Relaxed structures: amorphous Y66Zr26Nb8 oxide

A learned potential made each cell by melting and quenching, and DFT then relaxed it at 0 K.

A cell of the glass, with its volume free (Nb3O65Y25Zr10), relaxed in r2SCAN+rVV10:
103
Lattice="11.2471 0 0 0 11.2471 0 0 0 11.2471" pbc="T T T"
O 9.264 8.581 0.015
O 4.782 10.528 0.102
O 4.004 5.307 0.225
Y 0.933 1.593 0.334
O 8.996 5.879 0.33
Nb 3.971 0.887 0.623
O 6.886 3.744 0.55
O 8.46 1.47 0.759
O 0.657 6.147 0.822
O 10.656 3.001 0.894
O 0.696 8.783 1.085
O 6.591 7.061 1.245
O 3.852 8.151 1.218
O 7.336 10.167 1.174
Zr 5.733 8.957 1.253
O 2.53 3.036 1.499
O 2.538 11.057 1.618
O 9.819 10.77 1.948
Y 4.611 6.131 2.104
O 4.938 1.161 2.182
Zr 9.777 1.725 2.314
Y 8.078 5.753 2.395
O 0.46 1.095 2.467
Y 6.774 2.517 2.532
Zr 0.49 10.282 2.46
Y 0.748 7.083 2.812
O 8.821 3.544 2.901
O 6.138 4.626 2.924
O 2.559 5.649 3.001
O 5.624 9.585 3.227
Y 8.227 10.012 3.22
Nb 2.446 3.592 3.394
O 1.906 9.152 3.546
O 10.037 6.027 3.641
O 7.898 7.749 3.611
O 8.359 1.009 3.704
O 10.521 8.82 3.666
Y 3.764 10.892 3.656
O 0.754 3.499 4.047
O 2.978 1.936 4.118
O 5.137 6.777 4.227
O 5.974 2.374 4.743
O 11.063 11.152 4.796
Y 9.926 4.15 4.914
O 3.504 4.433 5.017
Zr 9.414 7.496 4.95
Y 5.873 4.667 5.1
O 1.002 7.241 5.122
Y 3.156 6.789 5.151
Y 6.184 8.519 5.264
Zr 0.737 9.389 5.339
O 8.156 9.841 5.436
O 2.379 10.802 5.357
Y 1.262 1.538 5.615
O 4.981 10.989 5.558
O 7.944 4.535 5.694
Y 9.163 0.658 5.906
O 10.489 2.443 6.239
O 4.11 8.452 6.237
Nb 5.645 1.388 6.319
O 7.898 7.282 6.326
O 10.387 8.442 6.49
O 10.404 5.433 6.749
O 5.172 5.718 6.937
O 7.26 1.047 7.042
O 1.873 3.187 7.086
Zr 3.395 10.188 7.07
O 4.838 2.892 7.216
Zr 3.435 4.493 7.183
O 1.539 9.17 7.209
O 2.598 6.312 7.315
O 1.844 0.542 7.63
Y 0.572 7.09 7.617
O 6.277 9.023 7.648
Y 8.547 9.152 7.645
O 10.004 10.857 7.599
Y 8.241 5.498 7.67
O 4.575 0.43 7.978
Y 11.135 3.738 8.146
Y 4.93 7.44 8.33
Y 3.034 1.935 8.807
Y 0.456 10.576 8.758
O 9.102 3.837 8.929
O 9.107 7.274 9.005
O 3.701 9.219 9.009
O 3.456 4.213 9.176
Y 5.846 10.432 9.304
O 0.401 5.71 9.435
O 6.639 5.897 9.368
O 7.985 10.487 9.496
O 0.764 8.481 9.661
O 1.172 2.901 9.842
Y 5.403 4.233 10.327
O 6.083 8.437 10.348
O 2.503 0.397 10.412
O 4.634 2.059 10.573
Zr 7.708 7.221 10.581
O 10.839 0.082 10.676
Zr 10.845 7.273 10.795
Y 1.934 4.738 10.916
Y 8.916 3.624 11.052
Y 2.597 9.295 11.075
Zr 8.944 10.709 11.219

A cell of the glass, with its volume free (Nb3O65Y25Zr10), relaxed in r2SCAN+rVV10:
103
Lattice="11.2825 0 0 0 11.2825 0 0 0 11.2825" pbc="T T T"
O 3.232 0.888 0.088
O 10.2 9.265 0.131
Y 7.579 6.847 0.251
Zr 10.163 2.257 0.515
O 3.88 4.979 0.514
O 6.604 11.139 0.471
O 5.614 2.375 0.558
O 4.196 9.443 0.657
O 9.606 0.397 0.757
O 1.412 6.439 1.028
O 1.417 10.301 1.033
O 7.866 8.999 1.125
O 8.33 2.816 1.335
Y 3.623 2.935 1.427
Y 3.673 7.105 1.376
O 5.809 7.386 1.529
Zr 6.029 9.568 1.807
O 8.377 5.86 1.95
Nb 3.012 10.585 1.866
O 11.099 3.114 1.976
Y 9.708 9.946 2.251
Y 6.711 1.651 2.489
O 4.929 11.263 2.538
O 2.597 1.032 2.714
O 11.219 8.572 3.051
O 2.897 9.185 3.093
O 4.894 2.921 3.206
O 2.297 3.721 3.184
Y 9.281 4.15 3.175
Y 1.125 6.692 3.334
O 7.799 10.965 3.258
O 3.331 6.294 3.401
O 11.179 0.265 3.461
Zr 0.957 2.126 3.453
Y 6.88 6.677 3.474
O 5.836 8.803 3.737
O 7.858 2.563 4.196
O 10.969 5.474 4.326
Zr 3.88 4.514 4.369
O 8.292 8.059 4.37
O 10.66 2.846 4.534
O 8.205 5.301 4.64
Zr 0.59 9.722 4.641
Y 4.039 1.16 4.669
O 5.561 5.57 4.844
Y 9.42 1.08 4.854
Zr 7.332 9.739 4.914
O 9.853 10.033 5.076
O 1.336 7.911 5.205
O 1.804 1.98 5.336
Y 4.086 8.973 5.334
O 2.482 10.661 5.268
O 5.41 10.915 5.384
Y 9.568 6.699 5.612
O 4.89 3.049 5.698
Y 0.47 4.081 6.047
Y 6.882 4.256 6.005
O 2.732 4.547 6.076
O 8.052 0.004 6.322
O 6.301 8.856 6.521
O 10.834 0.856 6.674
Zr 1.742 0.486 6.872
O 0.569 9.89 6.878
O 3.722 1.168 7.009
O 11.196 5.97 7.143
O 9.596 8.27 7.239
O 9.934 3.559 7.257
O 8.092 5.855 7.256
Zr 9.684 10.244 7.266
Zr 3.792 3.284 7.409
Y 1.144 7.81 7.433
O 3.303 8.384 7.355
Y 6.15 11.146 7.533
O 5.48 4.3 7.895
O 1.509 2.483 8.113
Y 7.436 7.795 8.107
Y 10.527 1.975 8.519
O 7.835 9.894 8.565
Y 9.712 5.243 8.672
O 2.015 0.06 8.987
O 2.92 4.756 8.986
O 10.014 11.154 9.113
O 4.905 10.579 9.21
O 6.749 1.337 9.339
O 4.033 2.328 9.398
Y 3.757 8.791 9.428
O 5.761 7.607 9.53
Y 4.976 5.576 9.619
O 1.081 8.531 9.594
Nb 2.267 1.815 9.859
O 0.341 5.468 9.983
O 9.111 7.015 9.954
O 9.459 3.22 10.078
O 6.888 5.112 10.436
O 3.201 6.903 10.402
Y 0.422 10.5 10.403
O 0.375 1.514 10.496
Zr 5.211 0.723 10.57
Y 7.295 3.107 10.633
Nb 2.111 5.213 10.629
Y 8.379 10.41 10.596
Y 11.098 7.394 11.004
O 1.97 3.342 11.138

A cell of the glass, with its volume free (Nb3O65Y25Zr10), relaxed in r2SCAN+rVV10:
103
Lattice="11.1738 0 0 0 11.1738 0 0 0 11.1738" pbc="T T T"
O 6.655 0.229 0.267
Y 4.465 8.769 0.255
O 1.195 2.66 0.424
O 6.703 4.79 0.448
Y 7.567 6.801 0.408
O 9.68 3.485 0.715
O 9.011 0.648 0.851
O 3.567 0.749 0.886
Y 7.368 2.584 0.878
O 8.329 8.969 0.92
O 0.663 11.084 0.855
Y 3.367 3.075 0.979
Y 1.899 6.588 1.192
Zr 10.611 1.628 1.291
O 0.193 8.245 1.302
O 5.637 7.329 1.488
O 9.226 6.268 1.74
O 2.792 9.133 1.75
Zr 7.553 10.684 1.94
O 5.444 2.958 1.985
O 3.349 5.175 1.961
O 5.512 9.98 2.123
Nb 1.053 9.724 2.207
Y 5.489 5.242 2.344
Zr 9.966 4.551 2.563
O 0.611 5.418 2.627
Zr 3.86 11.022 2.706
O 7.635 1.226 3.036
O 2.607 2.829 3.017
O 7.912 4.099 2.998
Y 9.34 8.072 2.983
O 10.261 2.448 3.068
O 10.392 10.253 3.142
O 1.866 0.055 3.28
O 7.341 6.706 3.734
Y 5.679 8.315 3.679
O 7.681 9.433 3.663
O 1.081 8.729 3.93
Y 2.256 4.845 4.022
Y 6.132 2.374 4.065
O 4.402 1.078 4.185
O 3.914 9.602 4.302
O 5.826 4.522 4.386
O 4.067 6.61 4.359
Zr 2.099 1.8 4.648
Nb 7.764 5.112 4.743
O 9.675 5.184 4.687
O 0.234 0.821 5.039
Y 9.207 1.63 4.965
O 0.859 3.36 4.991
Nb 11.13 10.155 4.998
O 9.815 8.535 5.189
Y 2.892 8.051 5.49
O 7.739 3.232 5.609
O 3.378 3.65 5.686
O 7.033 0.623 5.791
O 1.339 6.245 5.787
O 5.866 8.909 5.92
Y 7.909 9.628 5.97
Y 4.77 11.012 6.051
Y 4.813 5.23 6.161
O 2.831 0.965 6.344
O 9.75 10.835 6.318
O 7.08 5.94 6.417
O 1.083 9.379 6.38
Y 11.091 4.146 6.652
Y 11.035 7.436 6.66
O 9.882 2.312 7.141
O 3.676 9.434 7.306
O 3.844 6.738 7.434
O 10.026 5.833 7.644
Y 7.106 2.283 7.719
Y 3.348 2.584 7.701
O 5.241 3.841 7.815
O 5.149 1.083 7.888
O 7.79 8.434 7.899
Y 5.511 8.169 7.994
Zr 10.178 0.608 8.321
Zr 8.119 6.193 8.264
Zr 2.027 9.682 8.318
O 1.342 4.029 8.359
O 1.131 0.3 8.461
O 1.07 7.873 8.585
O 8.185 0.568 8.714
O 7.8 4.29 8.771
Y 2.496 5.982 9.083
O 10.154 9.858 9.342
O 6.308 6.51 9.41
O 5.717 9.509 9.743
O 3.188 1.978 9.822
Zr 5.758 4.488 9.759
Y 7.979 9.955 9.93
O 10.801 1.639 9.994
O 8.984 7.004 9.962
O 2.889 10.288 10.044
Y 4.991 0.604 10.054
O 6.197 2.521 10.136
Y 11.108 3.884 10.165
O 3.836 4.612 10.279
Y 10.804 7.958 10.328
Zr 1.689 0.854 10.425
O 0.74 5.874 10.643
O 3.087 7.379 10.655

A cell of the glass, with its volume free (Nb3O63Y25Zr9), relaxed in r2SCAN+rVV10:
100
Lattice="11.0625 0 0 0 11.0625 0 0 0 11.0625" pbc="T T T"
Y 10.209 6.257 0.212
Y 2.442 10.634 0.152
Y 2.167 3.221 0.3
Zr 9.106 9.708 0.301
O 1.595 8.265 0.406
Y 5.863 8.188 0.73
O 7.254 1.41 0.816
O 8.852 4.688 1.038
Y 5.069 1.822 1.09
O 4.13 6.771 1.102
Y 9.552 2.468 1.179
O 2.869 1.423 1.434
O 4.137 9.758 1.397
O 5.739 4.131 1.54
O 9.626 8.143 1.499
O 7.395 9.645 1.658
O 9.497 0.263 1.822
O 0.456 6.04 1.948
O 3.004 4.377 2.014
O 0.515 2.993 2.054
O 6.69 6.572 2.179
O 1.608 10.189 2.292
Zr 7.536 4.699 2.541
Zr 4.531 5.511 2.659
Y 0.465 8.25 2.682
Zr 7.662 0.437 2.929
O 8.241 2.742 2.939
Y 1.487 1.158 3.13
Nb 3.563 9.399 3.1
O 5.662 1.135 3.16
Zr 1.324 4.812 3.228
Y 8.029 8.142 3.194
O 2.546 7.886 3.401
O 5.195 8.564 3.492
O 5.818 4.896 4.201
O 8.68 5.234 4.195
O 9.935 8.688 4.221
O 3.07 5.642 4.257
O 7.55 9.944 4.278
O 3.151 10.843 4.348
O 2.882 2.684 4.383
O 0.592 6.566 4.382
Y 9.513 2.995 4.729
Zr 4.485 1.406 4.837
O 0.4 3.979 4.817
O 8.498 1.032 4.872
O 0.176 1.116 4.941
O 7.461 7.337 5.26
Nb 2.007 7.254 5.466
O 1.199 9.009 5.481
Y 5.976 9.012 5.536
Y 9.833 7.031 5.723
Y 9.925 10.447 5.667
O 5.574 0.04 5.834
Zr 7.157 5.373 5.835
Y 4.071 4.512 5.929
O 5.37 2.752 6.027
O 3.663 8.483 5.975
Y 1.397 2.554 6.165
O 8.136 3.54 6.328
Zr 2.541 10.275 6.505
O 3.048 1.14 6.58
Y 7.132 1.494 6.591
O 2.849 6.136 6.782
O 5.557 5.798 6.957
O 0.56 6.937 6.952
O 9.476 8.775 7.154
O 8.502 5.994 7.313
O 0.694 10.627 7.46
O 2.807 3.621 7.582
O 11.053 3.174 7.705
O 6.062 8.723 7.757
O 8.867 0.899 7.857
Y 4.25 7.379 8.022
O 3.514 10.133 8.231
Y 1.382 5.284 8.335
O 5.911 0.915 8.411
Y 9.122 4.053 8.401
Y 7.901 7.768 8.596
Y 0.118 8.707 8.599
Y 3.798 1.847 8.674
Y 10.922 1.14 8.876
O 2.073 7.561 8.978
Zr 5.36 10.135 9.178
O 7.115 3.484 9.254
O 10.437 5.505 9.286
O 3.97 5.849 9.526
Y 7.619 1.388 9.743
O 1.866 1.507 9.855
O 9.572 8.109 9.998
O 9.611 2.388 10.122
O 4.381 8.504 10.12
O 7.34 9.895 10.05
O 6.774 6.807 10.224
Y 5.757 4.821 10.308
O 10.745 10.465 10.285
O 4.467 0.37 10.494
O 4.21 3.134 10.476
O 1.654 5.392 10.661
Nb 2.75 6.969 10.732

A cell of the glass, with its volume free (Nb3O65Y25Zr10), relaxed in r2SCAN+rVV10:
103
Lattice="11.1346 0 0 0 11.1346 0 0 0 11.1346" pbc="T T T"
Nb 1.443 1.727 0.111
Y 2.742 7.517 0.08
Y 7.803 10.921 0.441
O 7.119 7.699 0.507
Y 6.536 3.124 0.689
Zr 8.24 5.961 0.893
O 10.122 6.671 0.865
O 1.087 8.664 1.004
O 2.991 1.301 1.064
O 3.977 9.892 1.143
O 5.963 1.061 1.332
O 1.388 3.519 1.301
O 1.575 6.067 1.34
O 8.54 4.018 1.474
Zr 5.56 8.609 1.525
Y 9.888 2.265 1.6
O 9.527 9.731 1.609
O 0.519 1.034 1.946
O 4.045 4.556 1.987
Y 1.96 10.39 2.154
O 6.964 9.792 2.335
O 8.473 0.899 2.496
Nb 2.303 4.63 2.496
O 4.442 7.37 2.593
Y 0.187 7.308 2.721
O 7.591 6.16 2.799
O 6.393 3.393 2.928
Y 5.556 5.527 3.362
Nb 8.928 10.268 3.359
O 10.4 3.202 3.459
Y 6.385 1.282 3.577
Y 8.447 4.077 3.712
O 1.691 6.026 3.799
O 1.395 8.819 3.831
O 10.022 5.856 3.882
O 2.337 0.382 3.952
O 2.094 3.525 4.138
O 9.582 8.582 4.101
Y 0.701 1.729 4.177
O 10.281 11.129 4.582
Y 3.149 7.681 4.671
O 4.325 9.635 4.675
O 7.578 10.747 4.672
O 4.769 1.516 5.009
Y 8.426 6.882 5.02
O 4.176 5.518 5.064
O 6.37 7.612 5.14
Y 0.259 4.932 5.229
O 6.868 5.039 5.196
O 7.933 2.462 5.301
Zr 3.357 0.024 5.617
Y 3.778 3.363 5.7
Y 0.045 9.023 5.745
Y 6.168 9.599 5.871
O 11.065 2.712 6.046
O 0.755 6.924 6.242
O 9.281 5.025 6.381
Y 9.308 0.983 6.493
O 1.89 10.025 6.592
O 2.454 1.705 6.661
Zr 7.421 3.891 6.748
Y 5.453 6.368 6.717
O 3.711 7.748 6.872
O 9.178 7.792 6.921
O 4.835 10.82 7.174
O 5.43 3.416 7.339
O 2.516 4.395 7.353
O 7.601 10.863 7.368
O 10.308 10.143 7.465
Zr 1.081 2.855 7.714
O 8.058 2.363 8.022
O 7.325 5.6 8.023
Y 2 6.699 8.024
O 6.385 8.365 8.031
Y 6.052 1.147 8.299
Zr 9.502 6.06 8.263
Zr 8.493 9.256 8.252
O 10.756 1.532 8.415
O 10.964 4.341 8.439
Y 1.247 10.658 8.587
Y 4.303 9.223 8.667
O 4.764 6.048 8.793
Y 3.929 4.097 9.221
O 11.103 6.93 9.312
O 2.205 8.586 9.28
Zr 9.449 2.848 9.462
O 8.504 7.474 9.518
O 3.359 11.102 9.48
O 2.11 2.615 9.644
Zr 6.417 6.871 9.726
O 9.157 4.828 10.048
O 2.388 5.615 9.991
O 9.081 10.069 9.978
O 6.092 10.754 10.025
O 5.135 2.356 10.12
O 4.845 8.028 10.616
O 0.811 0.083 10.693
Y 0.372 5.096 10.766
O 8.298 1.9 10.882
O 10.887 2.805 10.87
Y 10.394 8.575 10.896
O 6.515 5.209 10.989
Zr 4.511 0.479 11.084

A cell of the glass, with its volume free (Nb3O65Y25Zr10), relaxed in r2SCAN+rVV10:
103
Lattice="11.1218 0 0 0 11.1218 0 0 0 11.1218" pbc="T T T"
Y 7.011 3.292 0.04
O 3.657 7.856 0.218
O 10.484 0.571 0.368
O 2.978 5.077 0.385
O 9.225 2.992 0.574
O 6.44 7.808 0.592
Y 5.178 9.576 0.621
O 6.683 0.25 0.709
O 9.148 7.019 0.695
Zr 9.608 5.051 1.024
Y 5.027 6.068 1.003
O 9.069 9.532 1.031
Y 3.575 2.902 1.102
Y 0.317 2.384 1.166
O 7.465 5.109 1.294
Zr 2.022 6.873 1.334
O 0.39 5.795 2.04
Zr 7.917 8.166 2.087
O 4.679 1.285 2.191
O 1.683 0.249 2.274
O 4.948 4.239 2.285
O 1.221 8.562 2.287
O 7.198 2.512 2.493
O 3.961 9.398 2.473
Y 10.351 10.533 2.468
Nb 6.423 0.775 2.567
O 3.575 6.627 2.734
O 6.488 9.565 2.735
O 1.9 3.37 2.791
O 10.717 1.521 3.007
O 9.512 4.364 2.982
Nb 2.279 9.902 3.221
O 8.398 0.325 3.278
Y 6.963 4.614 3.331
O 6.526 6.863 3.381
O 9.096 8.82 3.628
Zr 0.298 4.903 3.939
Zr 4.839 8.121 3.887
Y 9.076 2.368 3.955
Y 1.397 1.605 4.238
Y 3.716 4.58 4.154
O 0.65 10.103 4.396
O 5.951 0.497 4.477
O 3.073 0.2 4.625
O 3.006 8.612 4.799
O 5.646 3.363 4.946
Y 7.662 10.231 4.993
O 11.039 3.276 5.09
O 1.942 5.487 5.119
O 10.504 6.167 5.11
Y 10.603 8.34 5.179
O 4.538 6.399 5.34
O 7.907 4.798 5.374
O 2.949 2.809 5.458
O 5.93 8.809 5.49
Zr 4.564 1.55 5.571
O 8.195 1.596 5.821
Y 6.642 6.671 6.105
O 0.707 0.975 6.345
O 8.653 7.655 6.316
O 9.633 9.948 6.347
Zr 2.732 6.999 6.398
Y 2.149 10.249 6.455
Zr 7.119 3.308 6.619
O 1.075 8.135 6.727
O 4.192 0.221 7.049
Y 9.628 5.58 7.02
Y 1.225 3.024 7.064
Y 9.716 0.842 7.264
O 5.392 2.472 7.45
O 7.455 10.44 7.422
O 8.976 3.479 7.544
O 3.549 8.578 7.508
O 6.524 5.039 7.598
Y 5.438 9.592 7.719
Nb 8.644 8.931 7.872
O 6.787 7.827 8.032
O 0.118 4.628 8.144
O 3.089 5.967 8.137
O 2.766 3.189 8.597
O 2.139 10.835 8.623
Y 4.704 4.379 8.656
O 9.561 7.31 8.695
O 11.062 1.883 8.772
O 10.054 10.348 8.945
Y 3.868 1.23 9.091
Zr 9.725 3.323 9.498
O 8.166 1.93 9.554
Y 2.654 8.652 9.566
Y 1.65 5.057 9.674
O 4.575 10.184 9.741
O 8.059 9.077 9.778
Zr 0.748 0.297 9.943
Y 7.455 6.764 9.942
O 8.642 4.924 10.037
O 5.817 5.262 10.279
O 4.931 2.657 10.456
O 1.131 7.028 10.529
Y 10.361 8.369 10.533
Y 8.484 11.118 10.598
O 1.038 9.601 10.706
O 2.032 1.631 10.925
O 0.065 4.172 10.92
